Relaxed crystal structures

Ag2HgS2 (P21/c), relaxed in r2SCAN+D4:
{"group": "P2_1/c", "cell": {"a": 4.092, "b": 7.934, "c": 6.624, "beta": 108.71}, "sites": [["Hg", "2a", 0, 0, 0], ["Ag", "4e", 0.3815, 0.3503, 0.0937], ["S", "4e", 0.8057, 0.1274, 0.2676]]}

AgS (C2/m), relaxed in r2SCAN+D4:
{"group": "C2/m", "cell": {"a": 5.679, "b": 7.184, "c": 4.299, "beta": 107.83}, "sites": [["Ag", "4e", 0.25, 0.25, 0], ["S", "4i", 0.3051, 0, 0.387]]}

Ag2HgS2 (C2/m), relaxed in r2SCAN+D4:
{"group": "C2/m", "cell": {"a": 6.824, "b": 4.584, "c": 7.056, "beta": 107.07}, "sites": [["Hg", "2a", 0, 0, 0], ["Ag", "4i", 0.227, 0, 0.6147], ["S", "4i", 0.3185, 0, 0.2521]]}

Ag2HgS2 (C2/m), relaxed in r2SCAN+D4:
{"group": "C2/m", "cell": {"a": 6.195, "b": 5.925, "c": 6.322, "beta": 84.02}, "sites": [["Hg", "2a", 0, 0, 0], ["Ag", "4f", 0.25, 0.25, 0.5], ["S", "4i", 0.6675, 0, 0.2202]]}

Ag2S (Cmcm), relaxed in r2SCAN+D4:
{"group": "Cmcm", "cell": {"a": 5.87, "b": 6.376, "c": 6.792}, "sites": [["Ag", "8d", 0.25, 0.25, 0], ["S", "4c", 0, 0.3974, 0.25]]}

AgS (P-3m1), relaxed in r2SCAN+D4:
{"group": "P-3m1", "cell": {"a": 4.185, "c": 5.391}, "sites": [["S", "2c", 0, 0, 0.1968], ["Ag", "2d", "1/3", "2/3", 0.3283]]}

Ag2HgS2 (Pnnm), relaxed in r2SCAN+D4:
{"group": "Pnnm", "cell": {"a": 6.938, "b": 7.297, "c": 4.501}, "sites": [["Hg", "2a", 0, 0, 0], ["Ag", "4g", 0.393, 0.1675, 0], ["S", "4g", 0.7618, 0.2324, 0]]}
